Computed properties of Mg3Al3Sb3SO2 (Cm)

Mg3Al3Sb3SO2 was derived from CdAlSbS (R3m; itself a constructed crystal) by replacing 66.7% of the S by O in an ordered pattern, then replacing Cd by Mg.

Our DFT code relaxed the cell in r2SCAN, with our DFT code's soft PAW datasets, plane waves to 500 eV, Gaussian smearing of 0.1 eV. A copy was also relaxed with PBEsol (our DFT code) and the machine-learned potential SevenNet-l3i5.

Computing times, on virtual CPUs of a shared Intel Xeon server
Method | k-points | One run
r2SCAN (our DFT code) | 5×6×6 | 3.2 min on 2 CPUs
PBEsol (our DFT code) | 5×6×6 | 3.4 min on 1 CPU
r2SCAN+D3(BJ) (our DFT code) | 5×6×6 | 3.1 min on 1 CPU
r2SCAN-L (VASP) | 5×6×6 | not given
HSEsol (our DFT code) | 5×6×6 | 3.8 min on 8 CPUs
HSE06 (our DFT code) | 5×6×6 | 3.2 min on 8 CPUs
SevenNet-l3i5 | n/a | under 1 s on 1 CPU
One run is the wall time to compute the 12-atom cell from scratch, at fixed geometry with those k-points, plus any analysis of its bands, orbitals and charges, which differs between methods.

The formation energy's elemental references include the S8 molecule. The density of states is a broadened average over interpolated bands, and can be 20% or more from the value at the Fermi level itself. A review of the runs doubts the band gap, density of states and formation energy, as the cell's symmetry or starting geometry may have kept it from a lower structure.

The crystal is monoclinic (Cm). Its primitive cell in POSCAR format:
Mg3Al3Sb3SO2
1.0
0 2.3075 -6.2819
6.0682 3.5029 0.0151
6.0682 -3.5029 -0.0151
Al S O Mg Sb
3 1 2 3 3
Direct
0.4521 0.5183 0.4817
0.4185 0.8621 0.8063
0.4185 0.1937 0.1379
0.0941 0.6363 0.3637
0.1301 0.9547 0.7164
0.1301 0.2836 0.0453
0.0433 0.0336 0.9664
0.0458 0.2634 0.3456
0.0458 0.6544 0.7366
0.6004 0.1307 0.8693
0.6011 0.4657 0.1903
0.6011 0.8097 0.5343

At 0 K, r2SCAN finds no imaginary vibration at the zone centre.

Formation energy (eV/atom): r2SCAN gives −1.112, PBEsol gives −0.968, SevenNet-l3i5 gives −0.962
Volume per atom (Å³): r2SCAN gives 22.29, PBEsol gives 22.00, SevenNet-l3i5 gives 22.16
Bulk modulus (GPa): PBEsol gives 54, SevenNet-l3i5 gives 46
Density of states within 0.4 eV of E_F (states/eV per atom): r2SCAN gives 0.08, PBEsol gives 0.12
Shear modulus (GPa): PBEsol gives 14, SevenNet-l3i5 gives 13

It has no band gap in r2SCAN. It has none in HSE06 either.